Relaxed structures: Cmc21 Ca3Ti2O7(100) on Pcca BiGaO3(001)

1 cell of Ca3Ti2O7(100) on 1 of BiGaO3(001), with [010] along [010]; the film is strained by −0.4% and −4.8% in the plane and +2.6% along its normal. The learned potential PET-MAD placed the film on the substrate, for up to three pairs of terminations. DFT then relaxed up to 6 Å on each side of the interface, with the rest of the substrate held and the rest of the film rigid, and the same atoms of each slab alone.

The interface (8 Bi, 12 Ca, 8 Ga, 52 O and 8 Ti atoms), relaxed in r2SCAN+rVV10:
88
Lattice="5.1431 0 0 0 5.4134 0 0 0 51.84" pbc="T T F"
O 3.397 3.028 6.692
Bi 4.869 4.145 7.702
Ga 2.709 2.04 8.033
O 0.915 2.176 8.35
O 3.631 0.543 8.621
O 3.619 3.261 9.318
O 0.881 4.848 9.813
Bi 5.062 1.34 10.12
Ga 2.452 4.161 10.462
O 1.88 2.678 11.476
O 3.313 5.403 11.536
Ga 2.572 1.353 12.589
Bi 0 4.06 12.854
O 1.187 0.512 13.475
O 3.956 2.194 13.475
O 1.187 3.219 14.483
O 3.956 4.901 14.483
Bi 0 1.353 15.104
Ga 2.572 4.06 15.369
O 1.854 0 16.448
O 3.289 2.707 16.448
Ga 2.572 1.353 17.527
Bi 0 4.06 17.793
O 3.956 0.512 18.414
O 1.187 2.194 18.414
O 3.956 3.219 19.422
O 1.187 4.901 19.422
Bi 0 1.353 20.043
Ga 2.572 4.06 20.308
O 1.795 2.776 21.428
O 3.298 5.403 21.37
Ga 2.648 1.418 22.391
Bi 0.195 4.068 22.825
O 4.222 2.136 22.979
O 1.405 0.549 23.427
O 1.555 3.203 24.415
O 4.299 4.707 24.782
Bi 0.124 1.42 24.942
Ga 2.608 4.35 25.42
O 1.627 0.331 26.059
O 2.942 3.791 27.25
Ca 0.089 4.381 27.426
O 4.755 1.234 27.538
Ca 2.554 1.58 27.633
O 1.554 0.207 29.143
O 1.015 2.956 29.073
Ti 5.128 1.349 29.34
Ti 2.574 4.039 29.413
O 4.127 5.078 29.615
O 3.569 2.405 29.712
Ca 2.605 1.069 31.34
O 0.328 1.407 31.343
Ca 5.083 3.77 31.311
O 2.233 4.115 31.306
O 3.581 2.398 33.013
O 4.12 5.106 33.012
Ti 5.138 1.338 33.282
Ti 2.568 4.044 33.282
O 1.54 0.212 33.505
O 1.018 2.92 33.503
Ca 2.555 1.55 35.087
Ca 0.006 4.258 35.087
O 4.874 1.221 35.239
O 2.829 3.928 35.239
O 2.302 1.219 37.353
O 0.258 3.927 37.353
Ca 5.127 1.552 37.506
Ca 2.577 4.259 37.505
O 4.114 0.213 39.088
O 3.591 2.92 39.086
Ti 2.564 1.34 39.309
Ti 5.139 4.048 39.31
O 1.011 2.398 39.581
O 1.551 5.105 39.579
Ca 0.032 1.075 41.254
O 2.882 1.408 41.26
Ca 2.533 3.784 41.253
O 4.822 4.116 41.259
O 0.976 2.362 42.972
O 1.582 5.071 42.97
Ti 2.572 1.342 43.238
Ti 5.139 4.047 43.238
O 4.149 0.249 43.44
O 3.553 2.957 43.44
Ca 0.039 1.579 44.979
Ca 2.53 4.289 44.979
O 2.308 1.199 45.145
O 0.255 3.906 45.145

The slab of Pcca BiGaO3(001) alone (8 Bi, 8 Ga and 24 O atoms), relaxed in r2SCAN+rVV10:
40
Lattice="5.1431 0 0 0 5.4134 0 0 0 33.6" pbc="T T F"
O 3.397 3.028 7.043
Bi 4.869 4.145 8.054
Ga 2.709 2.04 8.385
O 0.915 2.176 8.701
O 3.631 0.543 8.973
O 3.619 3.261 9.669
O 0.881 4.848 10.164
Bi 5.062 1.34 10.472
Ga 2.452 4.161 10.814
O 1.88 2.678 11.828
O 3.313 5.403 11.887
Ga 2.572 1.353 12.94
Bi 0 4.06 13.205
O 1.187 0.512 13.827
O 3.956 2.194 13.827
O 1.187 3.219 14.834
O 3.956 4.901 14.834
Bi 0 1.353 15.456
Ga 2.572 4.06 15.721
O 1.854 0 16.8
O 3.289 2.707 16.8
Ga 2.572 1.353 17.879
Bi 0 4.06 18.144
O 3.956 0.512 18.766
O 1.187 2.194 18.766
O 3.956 3.219 19.773
O 1.187 4.901 19.773
Bi 0 1.353 20.395
Ga 2.572 4.06 20.66
O 1.831 2.701 21.717
O 3.26 5.381 21.777
Ga 2.688 1.452 22.781
Bi 0.075 4.041 23.123
O 4.252 2.145 23.444
O 1.515 0.551 23.918
O 1.502 3.249 24.627
O 4.221 4.894 24.89
Ga 2.425 4.752 25.201
Bi 0.262 1.434 25.541
O 1.745 0.329 26.542

The strained slab of Cmc21 Ca3Ti2O7(100) alone (12 Ca, 28 O and 8 Ti atoms), relaxed in r2SCAN+rVV10:
48
Lattice="5.1431 0 0 0 5.4134 0 0 0 30.72" pbc="T T F"
O 4.89 1.209 6.503
O 2.829 3.916 6.504
Ca 2.612 1.59 6.673
Ca 5.108 4.297 6.673
O 1.592 0.264 8.217
O 0.983 2.971 8.217
Ti 0.005 1.352 8.414
Ti 2.572 4.058 8.414
O 3.554 2.366 8.68
O 4.166 5.072 8.68
Ca 2.614 1.075 10.401
O 0.316 1.41 10.389
Ca 5.106 3.783 10.402
O 2.259 4.117 10.389
O 3.588 2.404 12.077
O 4.127 5.112 12.076
Ti 0.002 1.343 12.346
Ti 2.575 4.05 12.346
O 1.547 0.218 12.569
O 1.026 2.926 12.567
Ca 2.562 1.556 14.151
Ca 0.013 4.264 14.152
O 4.882 1.227 14.303
O 2.836 3.934 14.303
O 2.309 1.225 16.418
O 0.265 3.933 16.418
Ca 5.134 1.558 16.57
Ca 2.584 4.265 16.57
O 4.121 0.219 18.152
O 3.599 2.926 18.15
Ti 2.571 1.345 18.373
Ti 0.003 4.053 18.374
O 1.018 2.404 18.645
O 1.558 5.111 18.644
Ca 0.04 1.081 20.319
O 2.889 1.414 20.324
Ca 2.54 3.789 20.317
O 4.829 4.122 20.323
O 0.983 2.368 22.036
O 1.589 5.077 22.035
Ti 2.579 1.348 22.302
Ti 0.003 4.053 22.302
O 4.156 0.255 22.504
O 3.56 2.963 22.504
Ca 0.046 1.585 24.043
Ca 2.537 4.295 24.043
O 2.315 1.205 24.209
O 0.263 3.912 24.209
